Relaxed point defects in MgB12C2 (Pm)

Each is one defect in a periodic cell, named by the atoms that it adds and removes. Nearby atoms may have rearranged, and its site needn't be the most stable one. Unless it was free, the lattice is the bulk crystal's, which may come from another functional.

One interstitial C atom (B96C17Mg8, charge +2), loosely relaxed in r2SCAN:
121
Lattice="-4.6487 0 -9.4086 -10.7283 0 0.0595 -5.3641 9.413 0.0298" pbc="T T T"
B -10.322 7.887 -9.154
B -15.658 1.496 -9.109
B -10.236 1.469 -9.121
B -15.613 3.207 -9.071
B -10.254 3.194 -9.124
B -15.629 6.179 -9.093
B -10.261 6.172 -9.116
B -15.604 7.902 -9.087
B -11.73 0.897 -8.383
B -6.382 0.917 -8.418
B -11.727 3.768 -8.367
B -6.35 3.793 -8.361
B -11.761 8.459 -8.388
Mg -13.767 4.688 -8.273
Mg -8.404 4.684 -8.341
B -17.1 5.61 -8.335
B -11.72 5.582 -8.332
B -17.094 8.478 -8.345
Mg -19.142 9.382 -8.299
Mg -13.758 9.399 -8.094
B -12.78 2.335 -7.927
B -7.416 2.347 -7.93
B -18.149 7.049 -7.891
B -12.79 7.026 -7.892
B -9.238 7.057 -7.865
B -14.593 2.321 -7.828
B -9.246 2.339 -7.834
B -14.615 7.03 -7.803
B -10.296 0.892 -7.374
B -4.914 0.879 -7.438
B -10.273 3.784 -7.372
B -10.255 5.606 -7.361
B -10.284 8.499 -7.415
B -15.622 3.776 -7.325
B -15.645 5.595 -7.342
B -15.657 8.483 -7.34
B -11.798 1.479 -6.671
B -6.402 1.468 -6.684
B -11.781 3.208 -6.654
B -6.386 3.19 -6.664
B -11.774 7.912 -6.652
B -17.146 6.173 -6.619
B -11.752 6.189 -6.633
B -17.152 7.899 -6.621
B -10.229 2.336 -6.297
B -4.826 2.298 -6.325
B -15.592 7.037 -6.27
B -10.188 7.084 -6.3
C -12.581 0.676 -5.56
C -7.172 0.669 -5.565
C -12.56 4.026 -5.552
C -7.163 3.984 -5.554
C -7.179 5.353 -5.569
C -12.534 5.395 -5.529
C -17.913 8.71 -5.494
C -12.547 8.711 -5.535
B -9.48 2.334 -4.767
B -4.095 2.291 -4.761
B -14.858 7.043 -4.744
B -9.455 7.073 -4.726
B -13.248 1.511 -4.369
B -7.923 1.469 -4.425
B -13.294 3.236 -4.402
B -7.918 3.175 -4.421
B -7.928 6.131 -4.42
B -13.3 6.202 -4.396
B -13.308 7.912 -4.398
B -7.867 7.854 -4.39
Mg -11.339 0.161 -3.95
B -9.376 0.911 -3.662
B -9.387 3.767 -3.672
B -4.03 3.77 -3.691
B -9.403 5.59 -3.662
B -3.908 0.871 -3.583
Mg -6.062 4.617 -3.638
Mg -11.446 4.733 -3.625
B -14.767 5.608 -3.644
B -14.789 8.473 -3.648
Mg -11.399 9.399 -3.585
B -9.27 8.48 -3.55
B -5.041 2.298 -3.201
B -10.441 2.406 -3.215
B -15.829 6.997 -3.196
B -10.416 7.066 -3.178
B -6.902 2.29 -3.121
B -12.229 2.52 -3.121
B -6.885 6.864 -3.143
B -12.288 7.085 -3.094
B -7.955 0.875 -2.666
B -7.935 3.73 -2.682
B -13.313 3.892 -2.653
B -7.957 5.474 -2.685
B -13.315 5.646 -2.653
B -2.373 1.164 -2.624
B -13.343 8.506 -2.642
C -7.815 8.106 -2.546
B -9.485 1.48 -1.97
B -4.063 3.239 -1.961
B -14.887 7.908 -1.959
B -3.983 1.503 -1.906
B -9.438 3.2 -1.937
B -9.458 6.111 -1.936
B -14.825 6.185 -1.918
B -9.374 7.837 -1.861
B -7.034 9.267 -1.929
B -7.9 2.311 -1.584
B -2.476 2.535 -1.603
B -7.879 6.802 -1.552
B -13.286 7.074 -1.556
C -10.364 0.701 -0.914
C -4.859 4.012 -0.854
C -4.864 5.38 -0.857
C -15.812 8.701 -0.931
C -4.756 0.666 -0.809
C -10.215 3.988 -0.813
C -10.236 5.353 -0.816
C -10.12 8.703 -0.774
B -7.151 2.329 -0.062
B -1.793 2.414 -0.067
B -7.176 6.961 -0.024
B -12.527 7.051 -0.031

One interstitial C atom (B96C17Mg8, charge -2), loosely relaxed in r2SCAN:
121
Lattice="-4.6487 0 -9.4086 -10.7283 0 0.0595 -5.3641 9.413 0.0298" pbc="T T T"
B -17.206 7.149 -9.278
B -15.655 3.25 -9.179
B -15.629 1.508 -9.119
B -10.254 1.491 -9.112
B -10.256 3.208 -9.108
B -10.238 6.194 -9.103
B -15.676 6.252 -9.102
B -15.62 7.943 -9.058
B -10.228 7.916 -9.117
Mg -13.782 4.725 -8.703
Mg -8.39 -0.001 -8.359
B -6.356 0.914 -8.382
B -6.359 3.787 -8.383
Mg -8.396 4.7 -8.389
Mg -13.754 0.026 -8.336
B -11.716 0.929 -8.324
B -11.724 3.791 -8.328
B -11.71 5.622 -8.322
B -17.087 5.656 -8.278
B -11.707 8.489 -8.345
B -17.068 8.532 -8.229
B -7.407 2.344 -7.912
B -12.769 2.362 -7.885
B -12.749 7.052 -7.88
B -9.224 2.349 -7.833
B -14.595 2.364 -7.835
B -14.566 7.039 -7.818
B -18.12 7.097 -7.77
B -9.21 7.072 -7.82
B -10.242 0.915 -7.363
B -4.884 0.92 -7.423
B -15.595 3.801 -7.376
B -10.247 3.798 -7.365
B -15.573 5.6 -7.369
B -10.237 5.616 -7.362
B -10.245 8.514 -7.38
B -15.579 8.509 -7.314
B -6.386 1.484 -6.664
B -6.368 3.222 -6.668
B -11.743 1.497 -6.621
B -11.745 3.222 -6.615
B -17.066 6.194 -6.571
B -11.727 6.194 -6.607
B -11.73 7.923 -6.619
B -17.04 7.924 -6.539
B -10.181 2.354 -6.295
B -4.822 2.353 -6.348
B -10.159 7.076 -6.3
B -15.493 7.041 -6.245
C -12.483 0.681 -5.498
C -7.13 0.675 -5.53
C -12.494 4.014 -5.488
C -7.124 4.019 -5.531
C -12.495 5.391 -5.49
C -7.096 5.387 -5.512
C -12.482 8.715 -5.485
C -17.781 8.729 -5.429
B -9.449 2.337 -4.763
B -4.099 2.336 -4.807
B -9.374 7.098 -4.792
B -14.773 7.034 -4.698
B -13.271 1.474 -4.386
B -7.904 1.493 -4.406
B -13.285 3.182 -4.385
B -7.904 3.217 -4.408
B -13.251 6.18 -4.379
B -7.87 6.201 -4.392
B -7.822 7.921 -4.38
B -13.214 7.893 -4.321
B -9.369 0.907 -3.659
B -4.015 0.904 -3.714
B -4.037 3.739 -3.697
B -9.381 3.793 -3.677
B -9.375 5.657 -3.689
B -9.295 8.535 -3.698
B -14.649 5.582 -3.566
B -14.705 8.477 -3.601
Mg -11.439 4.63 -3.518
Mg -6.022 4.748 -3.51
Mg -16.742 9.4 -3.47
Mg -11.4 9.411 -3.536
B -10.323 7.195 -3.317
B -10.436 2.334 -3.223
B -5.097 2.324 -3.249
B -12.278 2.309 -3.098
B -6.907 2.343 -3.133
B -15.757 7.051 -3.141
B -6.857 7.054 -3.089
B -12.02 7.173 -3.1
B -7.94 0.924 -2.654
B -2.574 0.882 -2.694
B -7.942 3.799 -2.663
B -13.36 3.662 -2.639
B -7.957 5.613 -2.645
B -13.248 8.542 -2.607
B -7.892 8.499 -2.647
B -13.28 5.315 -2.455
B -4.098 1.454 -1.982
B -4.116 3.162 -1.974
C -11.997 6.038 -1.991
B -9.49 6.247 -1.997
B -9.413 7.947 -1.96
B -9.445 1.516 -1.943
B -9.487 3.268 -1.933
B -14.806 6.161 -1.892
B -14.71 7.89 -1.878
B -2.553 2.291 -1.609
B -7.888 2.371 -1.587
B -7.891 7.038 -1.568
B -13.11 7.047 -1.426
C -10.672 5.568 -1.119
C -4.872 0.677 -0.858
C -4.87 3.996 -0.853
C -10.325 4.073 -0.905
C -4.872 5.377 -0.854
C -10.214 0.681 -0.839
C -15.533 8.715 -0.79
C -10.228 8.72 -0.829
B -1.828 2.334 -0.068
B -7.161 2.355 -0.034
B -7.144 7.052 -0.028

One interstitial C atom (B96C17Mg8, charge +1, atomic moments summing to 0.6 μB), loosely relaxed in r2SCAN:
121
Lattice="-4.6487 0 -9.4086 -10.7283 0 0.0595 -5.3641 9.413 0.0298" pbc="T T T"
B -10.337 7.885 -9.155
B -15.684 1.496 -9.114
B -10.246 1.471 -9.126
B -15.625 3.206 -9.075
B -10.263 3.196 -9.129
B -15.63 6.181 -9.094
B -10.267 6.174 -9.113
B -15.609 7.904 -9.092
B -11.737 0.898 -8.374
B -6.389 0.914 -8.396
B -11.733 3.767 -8.362
B -6.355 3.792 -8.352
Mg -8.408 4.683 -8.36
B -11.762 8.464 -8.364
Mg -19.165 9.379 -8.423
Mg -13.772 4.689 -8.293
B -17.1 5.611 -8.33
B -11.721 5.584 -8.323
B -17.1 8.478 -8.339
Mg -13.772 9.4 -8.19
B -12.785 2.331 -7.921
B -7.418 2.347 -7.917
B -18.15 7.049 -7.887
B -12.788 7.028 -7.88
B -9.237 7.059 -7.866
B -14.598 2.319 -7.834
B -9.248 2.341 -7.836
B -14.613 7.034 -7.803
B -10.291 0.892 -7.376
B -4.906 0.878 -7.439
B -10.275 3.784 -7.377
B -10.25 5.605 -7.36
B -10.274 8.499 -7.412
B -15.619 3.775 -7.325
B -15.641 5.596 -7.345
B -15.653 8.486 -7.343
B -11.795 1.477 -6.662
B -6.394 1.467 -6.674
B -11.782 3.207 -6.65
B -6.378 3.189 -6.655
B -17.143 6.174 -6.614
B -11.74 6.189 -6.622
B -17.151 7.902 -6.619
B -11.761 7.911 -6.641
B -10.226 2.338 -6.302
B -4.817 2.298 -6.324
B -15.587 7.041 -6.273
B -10.18 7.082 -6.294
C -7.16 0.668 -5.552
C -7.175 5.351 -5.563
C -12.565 0.676 -5.545
C -12.559 4.028 -5.548
C -7.15 3.984 -5.544
C -12.517 5.396 -5.519
C -17.907 8.71 -5.49
C -12.529 8.712 -5.522
B -9.478 2.336 -4.773
B -4.079 2.287 -4.763
B -14.848 7.043 -4.747
B -9.44 7.073 -4.723
B -13.233 1.517 -4.352
B -7.923 1.467 -4.419
B -13.299 3.239 -4.404
B -7.916 3.174 -4.417
B -7.931 6.128 -4.419
B -13.288 6.202 -4.39
B -7.863 7.846 -4.389
B -13.297 7.911 -4.392
Mg -11.363 0.092 -3.897
B -9.39 0.907 -3.677
B -9.388 3.769 -3.679
B -4.037 3.772 -3.701
B -14.762 5.606 -3.651
B -9.408 5.591 -3.667
B -14.777 8.474 -3.657
B -3.885 0.869 -3.57
Mg -6.063 4.624 -3.608
Mg -11.445 4.723 -3.601
Mg -11.379 9.401 -3.557
B -9.238 8.493 -3.532
B -5.042 2.301 -3.198
B -10.451 2.409 -3.233
B -6.887 6.866 -3.152
B -15.826 6.99 -3.208
B -10.408 7.063 -3.171
B -6.91 2.291 -3.117
B -12.24 2.519 -3.13
B -12.281 7.081 -3.089
B -7.972 0.874 -2.667
B -7.945 3.731 -2.678
B -7.958 5.479 -2.681
B -2.356 1.151 -2.594
B -13.322 3.889 -2.649
B -13.317 5.646 -2.649
B -13.345 8.504 -2.641
C -7.769 8.128 -2.516
B -9.518 1.478 -1.986
B -4.079 3.24 -1.971
B -14.894 7.908 -1.967
B -3.986 1.512 -1.916
B -9.454 3.197 -1.946
B -9.459 6.118 -1.942
B -14.83 6.187 -1.923
B -9.363 7.842 -1.87
B -6.861 9.283 -1.938
B -7.92 2.306 -1.583
B -2.497 2.532 -1.599
B -13.291 7.074 -1.556
B -7.883 6.819 -1.548
C -10.427 0.695 -0.941
C -4.875 4.016 -0.864
C -4.875 5.385 -0.862
C -15.846 8.69 -0.949
C -4.769 0.67 -0.822
C -10.23 3.988 -0.822
C -10.24 5.355 -0.822
C -10.128 8.706 -0.786
B -7.163 2.327 -0.06
B -1.811 2.419 -0.059
B -7.186 6.959 -0.014
B -12.531 7.052 -0.029

One interstitial C atom (B96C17Mg8, charge +3, atomic moments summing to 0.6 μB), loosely relaxed in r2SCAN:
121
Lattice="-4.6487 0 -9.4086 -10.7283 0 0.0595 -5.3641 9.413 0.0298" pbc="T T T"
B -15.62 1.502 -9.079
B -10.239 1.479 -9.081
B -15.609 3.216 -9.069
B -10.246 3.197 -9.093
B -15.611 6.194 -9.058
B -10.236 6.171 -9.111
B -10.219 7.917 -9.103
B -15.613 7.915 -9.048
Mg -13.711 0.171 -8.484
B -6.348 0.915 -8.358
B -6.337 3.777 -8.353
Mg -8.375 4.598 -8.37
Mg -8.4 0.007 -8.283
B -11.69 0.911 -8.304
B -11.71 3.773 -8.318
Mg -13.753 4.691 -8.282
B -17.074 5.593 -8.296
B -11.696 5.609 -8.314
B -17.087 8.486 -8.276
B -11.693 8.508 -8.326
B -7.395 2.342 -7.891
B -12.754 2.351 -7.857
B -9.209 7.01 -7.852
B -12.743 7.066 -7.856
B -9.223 2.334 -7.8
B -14.578 2.359 -7.785
B -18.076 7.044 -7.824
B -14.585 7.058 -7.769
B -4.888 0.961 -7.392
B -10.24 5.569 -7.351
B -10.21 8.538 -7.355
B -10.251 0.893 -7.32
B -15.611 3.797 -7.311
B -10.247 3.765 -7.334
B -15.602 5.604 -7.309
B -15.622 8.504 -7.282
B -11.766 1.44 -6.573
B -6.382 1.492 -6.631
B -11.75 3.191 -6.59
B -6.383 3.22 -6.633
B -17.087 6.168 -6.573
B -11.745 6.174 -6.596
B -11.739 7.928 -6.591
B -17.111 7.878 -6.548
B -8.726 8.01 -6.461
B -10.195 2.336 -6.254
B -4.82 2.357 -6.292
B -10.182 7.033 -6.286
B -15.544 7.048 -6.225
C -18.206 8.596 -5.57
C -12.563 0.64 -5.473
C -7.142 0.684 -5.517
C -12.512 4.008 -5.484
C -7.157 4.028 -5.516
C -12.501 5.379 -5.473
C -7.141 5.399 -5.513
C -12.494 8.727 -5.476
B -4.091 2.34 -4.761
B -9.46 2.357 -4.734
B -14.82 7.049 -4.7
B -9.423 7.048 -4.675
B -7.912 1.492 -4.39
B -13.269 3.191 -4.355
B -7.912 3.213 -4.386
B -7.888 6.193 -4.363
B -13.271 7.915 -4.354
B -13.255 1.457 -4.347
B -13.27 6.192 -4.35
C -7.94 7.867 -4.314
B -9.389 0.915 -3.666
B -4.016 0.906 -3.67
B -4.011 3.772 -3.665
B -9.377 3.791 -3.635
Mg -6.037 4.657 -3.575
B -14.744 5.607 -3.609
B -9.381 5.604 -3.625
B -14.76 8.502 -3.633
B -9.372 8.497 -3.624
Mg -6.069 0.025 -3.533
Mg -11.433 4.671 -3.516
B -5.074 2.34 -3.207
B -10.433 2.368 -3.19
B -15.793 7.06 -3.169
B -10.44 7.054 -3.164
B -12.261 2.345 -3.076
B -6.898 2.346 -3.104
B -12.264 7.06 -3.072
B -6.873 7.067 -3.085
Mg -11.267 0.068 -2.859
B -2.589 0.905 -2.68
B -7.938 0.908 -2.645
B -13.299 3.782 -2.603
B -7.925 3.797 -2.636
B -13.295 5.603 -2.605
B -7.914 5.613 -2.627
B -13.297 8.506 -2.614
B -7.922 8.503 -2.639
B -9.429 1.505 -1.934
B -4.076 1.478 -1.937
B -9.427 3.226 -1.914
B -4.076 3.201 -1.947
B -14.795 6.183 -1.892
B -9.43 6.188 -1.907
B -14.786 7.911 -1.903
B -9.433 7.915 -1.903
B -2.519 2.344 -1.586
B -7.87 2.351 -1.556
B -7.867 7.055 -1.557
B -13.238 7.056 -1.531
C -10.235 0.694 -0.833
C -4.843 0.678 -0.82
C -10.209 4.021 -0.801
C -4.856 4.004 -0.837
C -10.204 5.392 -0.793
C -4.837 5.376 -0.839
C -15.573 8.722 -0.79
C -10.211 8.721 -0.788
B -1.79 2.352 -0.05
B -7.144 2.34 -0.014
B -12.514 7.055 0.007
B -7.124 7.068 -0.012

One interstitial C atom (B96C17Mg8, charge -1, atomic moments summing to 0.6 μB), loosely relaxed in r2SCAN:
121
Lattice="-4.6487 0 -9.4086 -10.7283 0 0.0595 -5.3641 9.413 0.0298" pbc="T T T"
B -17.188 7.144 -9.296
B -15.655 3.244 -9.174
B -15.625 1.503 -9.117
B -10.254 1.489 -9.113
B -10.254 3.206 -9.107
B -15.671 6.246 -9.105
B -10.235 6.19 -9.099
B -15.612 7.941 -9.06
B -10.228 7.913 -9.114
Mg -13.778 4.705 -8.674
Mg -8.386 0 -8.356
B -6.355 0.91 -8.384
B -6.359 3.784 -8.389
Mg -13.755 0.027 -8.313
B -11.715 0.928 -8.331
B -11.722 3.79 -8.33
Mg -8.393 4.692 -8.344
B -17.089 5.649 -8.29
B -11.711 5.618 -8.321
B -11.708 8.485 -8.347
B -17.066 8.531 -8.245
B -7.406 2.343 -7.916
B -12.771 2.362 -7.888
B -12.749 7.047 -7.881
B -9.225 2.348 -7.832
B -14.595 2.362 -7.835
B -14.564 7.037 -7.821
B -18.122 7.089 -7.791
B -9.212 7.068 -7.822
B -10.245 0.913 -7.365
B -4.887 0.917 -7.421
B -15.598 3.798 -7.377
B -10.252 3.796 -7.362
B -15.578 5.595 -7.371
B -10.239 5.614 -7.357
B -10.247 8.512 -7.378
B -15.58 8.505 -7.318
B -6.386 1.484 -6.666
B -6.372 3.22 -6.673
B -11.747 1.495 -6.626
B -11.752 3.22 -6.619
B -17.073 6.191 -6.582
B -11.725 6.193 -6.603
B -17.05 7.922 -6.553
B -11.731 7.921 -6.62
B -10.187 2.352 -6.293
B -4.824 2.353 -6.347
B -15.497 7.033 -6.252
B -10.162 7.075 -6.298
C -12.491 0.68 -5.505
C -7.135 0.678 -5.534
C -12.498 4.015 -5.487
C -7.134 4.019 -5.543
C -12.474 5.389 -5.469
C -7.111 5.388 -5.525
C -12.487 8.718 -5.492
C -17.796 8.727 -5.443
B -9.452 2.34 -4.764
B -4.099 2.341 -4.807
B -9.39 7.101 -4.788
B -14.778 7.032 -4.691
B -13.271 1.476 -4.387
B -7.907 1.496 -4.411
B -13.283 3.186 -4.38
B -7.907 3.218 -4.414
B -7.88 6.202 -4.401
B -7.833 7.921 -4.387
B -13.226 6.188 -4.346
B -13.227 7.9 -4.336
B -9.37 0.913 -3.656
B -4.01 0.909 -3.711
B -4.034 3.747 -3.69
B -9.378 3.794 -3.678
B -9.382 5.658 -3.692
B -9.301 8.539 -3.693
Mg -6.03 0.028 -3.585
B -14.666 5.59 -3.57
B -14.698 8.485 -3.596
Mg -11.426 4.597 -3.513
Mg -6.037 4.732 -3.549
Mg -16.75 9.407 -3.497
B -10.327 7.199 -3.296
B -10.435 2.333 -3.217
B -5.093 2.33 -3.247
B -12.275 2.308 -3.095
B -6.906 2.351 -3.134
B -15.755 7.035 -3.147
B -6.862 7.05 -3.097
B -12.042 7.218 -3.056
B -7.935 0.935 -2.659
B -2.57 0.882 -2.693
B -7.942 3.804 -2.666
B -7.955 5.613 -2.652
B -13.355 3.658 -2.631
B -7.889 8.5 -2.648
B -13.245 8.56 -2.606
B -13.272 5.307 -2.437
B -4.095 1.456 -1.981
B -4.112 3.163 -1.969
C -12.003 6.036 -1.969
B -9.481 6.246 -2.001
B -9.406 7.949 -1.954
B -9.441 1.516 -1.94
B -9.477 3.266 -1.933
B -14.794 6.169 -1.883
B -14.717 7.895 -1.871
B -2.549 2.288 -1.606
B -7.885 2.374 -1.586
B -7.886 7.038 -1.569
B -13.132 7.095 -1.458
C -10.646 5.551 -1.121
C -4.868 0.677 -0.858
C -10.322 4.071 -0.902
C -10.209 0.68 -0.837
C -4.862 3.997 -0.847
C -4.852 5.373 -0.841
C -15.534 8.715 -0.781
C -10.22 8.721 -0.826
B -1.823 2.329 -0.07
B -7.157 2.357 -0.036
B -7.141 7.046 -0.029

Mg in place of one B atom (B95C16Mg9, charge +1, atomic moments summing to 1.2 μB), loosely relaxed in r2SCAN:
120
Lattice="-4.6487 0 -9.4086 -10.7283 0 0.0595 -5.3641 9.413 0.0298" pbc="T T T"
B -15.592 1.522 -9.157
B -10.252 6.178 -9.164
B -10.222 7.906 -9.174
B -10.234 1.487 -9.121
B -15.619 3.226 -9.141
B -10.242 3.203 -9.144
B -15.598 6.211 -9.106
B -15.598 7.932 -9.089
Mg -13.846 0.142 -8.356
B -11.729 0.917 -8.389
B -6.312 0.92 -8.401
B -11.705 3.792 -8.385
B -6.344 3.798 -8.414
Mg -8.376 4.677 -8.362
B -17.067 5.621 -8.357
B -11.722 5.629 -8.387
B -17.112 8.506 -8.359
B -11.672 8.54 -8.381
Mg -13.763 4.685 -8.324
B -9.23 2.338 -7.862
B -7.394 2.345 -7.942
B -14.596 2.386 -7.894
B -12.774 2.375 -7.93
B -18.124 7.04 -7.91
B -9.194 6.97 -7.892
B -12.76 7.07 -7.928
B -14.592 7.079 -7.825
Mg -8.223 0.029 -7.531
B -10.227 8.281 -7.471
B -10.29 0.914 -7.403
B -15.612 3.797 -7.362
B -10.254 3.779 -7.399
B -15.617 5.623 -7.36
B -10.26 5.559 -7.406
B -15.654 8.511 -7.375
B -11.777 1.498 -6.667
B -6.411 1.552 -6.677
B -11.763 3.219 -6.666
B -6.426 3.254 -6.706
B -11.758 6.173 -6.666
B -11.73 7.899 -6.665
B -17.122 6.201 -6.637
B -17.142 7.925 -6.64
B -4.892 2.407 -6.354
B -10.209 2.351 -6.316
B -10.179 6.976 -6.32
B -15.571 7.068 -6.286
Mg -4.73 0.216 -5.711
C -12.557 0.695 -5.552
C -7.185 4.048 -5.586
C -7.174 5.416 -5.577
C -7.137 0.704 -5.549
C -12.532 4.019 -5.548
C -12.529 5.388 -5.543
C -17.922 8.731 -5.526
C -12.473 8.732 -5.514
B -9.462 2.36 -4.787
B -4.122 2.391 -4.793
B -9.474 7.049 -4.759
B -14.822 7.069 -4.757
B -13.287 1.505 -4.393
B -7.9 1.502 -4.427
B -13.287 3.22 -4.403
B -7.92 3.227 -4.443
B -13.277 6.204 -4.409
B -7.919 6.213 -4.43
B -13.25 7.926 -4.401
B -7.922 7.927 -4.424
B -9.384 0.923 -3.7
B -4.04 0.949 -3.661
B -9.387 3.798 -3.681
B -4.024 3.807 -3.69
Mg -6.069 4.721 -3.672
B -14.751 5.633 -3.651
B -9.386 5.625 -3.664
B -14.743 8.503 -3.67
B -9.411 8.489 -3.657
Mg -11.413 0.005 -3.578
Mg -11.429 4.707 -3.607
B -10.437 2.363 -3.236
B -6.903 2.361 -3.158
B -5.084 2.377 -3.227
B -15.797 7.069 -3.203
B -10.446 7.055 -3.203
B -6.893 7.071 -3.157
B -12.26 2.359 -3.127
B -12.263 7.063 -3.125
B -7.956 0.926 -2.714
B -2.559 0.915 -2.716
B -13.29 3.804 -2.651
B -7.931 3.808 -2.691
B -13.296 5.621 -2.659
B -7.924 5.625 -2.686
B -13.315 8.502 -2.683
B -7.927 8.518 -2.693
Mg -5.926 0.006 -2.622
B -9.44 1.505 -1.979
B -4.043 1.504 -1.952
B -9.439 3.233 -1.968
B -4.054 3.225 -1.976
B -14.801 6.198 -1.936
B -9.418 6.204 -1.949
B -14.794 7.926 -1.94
B -9.408 7.926 -1.931
B -2.491 2.349 -1.633
B -7.884 2.362 -1.613
B -13.241 7.061 -1.581
B -7.856 7.076 -1.613
C -10.227 0.696 -0.886
C -10.219 4.042 -0.86
C -4.835 4.015 -0.87
C -4.851 5.383 -0.891
C -4.791 0.69 -0.812
C -10.193 5.411 -0.839
C -15.563 8.736 -0.841
C -10.159 8.73 -0.784
B -1.752 2.34 -0.098
B -7.145 2.35 -0.076
B -7.14 7.081 -0.072
B -12.502 7.065 -0.045

Mg in place of one B atom (B95C16Mg9, charge +3, atomic moments summing to 1.3 μB), loosely relaxed in r2SCAN:
120
Lattice="-4.6487 0 -9.4086 -10.7283 0 0.0595 -5.3641 9.413 0.0298" pbc="T T T"
B -15.602 1.549 -9.216
B -10.25 6.181 -9.164
B -10.203 7.907 -9.165
B -10.229 1.485 -9.119
B -10.245 3.204 -9.149
B -15.628 3.26 -9.147
B -15.597 6.211 -9.107
B -15.592 7.933 -9.085
B -6.35 0.939 -8.454
B -11.725 0.91 -8.396
B -11.711 3.797 -8.39
B -6.356 3.813 -8.421
Mg -8.394 4.704 -8.387
B -17.073 5.628 -8.36
B -11.717 5.644 -8.387
B -17.105 8.5 -8.364
B -11.647 8.572 -8.373
Mg -13.804 0.095 -8.338
Mg -13.75 4.75 -8.335
B -7.398 2.359 -7.955
B -12.768 2.35 -7.934
B -9.247 2.339 -7.856
B -14.607 2.428 -7.928
B -18.123 7.039 -7.911
B -9.189 6.973 -7.887
B -12.756 7.08 -7.923
B -14.594 7.084 -7.821
B -10.214 8.287 -7.457
Mg -13.619 9.406 -7.487
B -10.294 0.913 -7.397
B -15.619 3.811 -7.382
B -10.258 3.783 -7.393
B -15.62 5.635 -7.356
B -10.261 5.561 -7.4
B -15.663 8.509 -7.369
B -11.784 1.494 -6.668
B -6.448 1.582 -6.652
B -11.774 3.219 -6.666
B -6.433 3.287 -6.713
B -11.758 6.175 -6.665
B -11.722 7.901 -6.656
B -17.126 6.201 -6.632
B -17.148 7.923 -6.642
B -10.216 2.352 -6.309
B -4.912 2.444 -6.343
B -10.178 6.977 -6.311
B -15.575 7.072 -6.28
Mg -4.714 0.148 -5.647
C -12.572 0.687 -5.565
C -12.545 4.019 -5.557
C -7.188 4.052 -5.577
C -12.537 5.389 -5.55
C -7.177 5.418 -5.574
C -7.121 0.69 -5.545
C -17.939 8.722 -5.535
C -12.468 8.726 -5.509
B -9.462 2.356 -4.783
B -4.11 2.353 -4.785
B -14.824 7.068 -4.756
B -9.476 7.044 -4.747
B -13.283 1.496 -4.396
B -7.897 1.503 -4.424
B -13.286 3.214 -4.413
B -7.918 3.225 -4.438
B -13.279 6.2 -4.411
B -7.92 6.209 -4.425
B -13.255 7.921 -4.401
B -7.925 7.923 -4.422
B -9.384 0.917 -3.697
B -9.386 3.795 -3.678
B -4.027 3.805 -3.703
B -14.751 5.629 -3.657
B -9.384 5.619 -3.657
B -14.744 8.502 -3.668
B -4.04 0.935 -3.649
Mg -11.427 4.708 -3.628
Mg -6.068 4.726 -3.639
B -9.409 8.481 -3.638
Mg -16.781 9.409 -3.61
B -10.435 2.356 -3.232
B -6.898 2.355 -3.157
B -5.088 2.364 -3.226
B -15.8 7.067 -3.205
B -10.446 7.051 -3.192
B -6.889 7.069 -3.157
B -12.252 2.355 -3.135
B -12.262 7.063 -3.126
B -7.95 0.919 -2.714
B -2.549 0.906 -2.719
B -13.286 3.802 -2.66
B -7.928 3.805 -2.688
B -13.298 5.614 -2.666
B -7.922 5.619 -2.68
B -13.315 8.5 -2.685
B -7.916 8.514 -2.69
Mg -11.291 9.404 -2.547
B -9.427 1.505 -1.974
B -9.434 3.231 -1.968
B -4.059 3.221 -1.98
B -4.038 1.496 -1.948
B -14.803 6.192 -1.941
B -9.411 6.202 -1.946
B -14.798 7.919 -1.946
B -9.399 7.923 -1.92
B -2.489 2.342 -1.656
B -7.878 2.357 -1.617
B -13.244 7.056 -1.582
B -7.848 7.077 -1.613
C -10.205 0.685 -0.87
C -10.212 4.047 -0.867
C -4.843 4.014 -0.879
C -4.857 5.384 -0.896
C -4.771 0.688 -0.796
C -10.19 5.415 -0.839
C -15.552 8.729 -0.834
C -10.137 8.728 -0.768
B -7.143 2.343 -0.084
B -1.773 2.373 -0.101
B -12.501 7.064 -0.05
B -7.129 7.091 -0.078
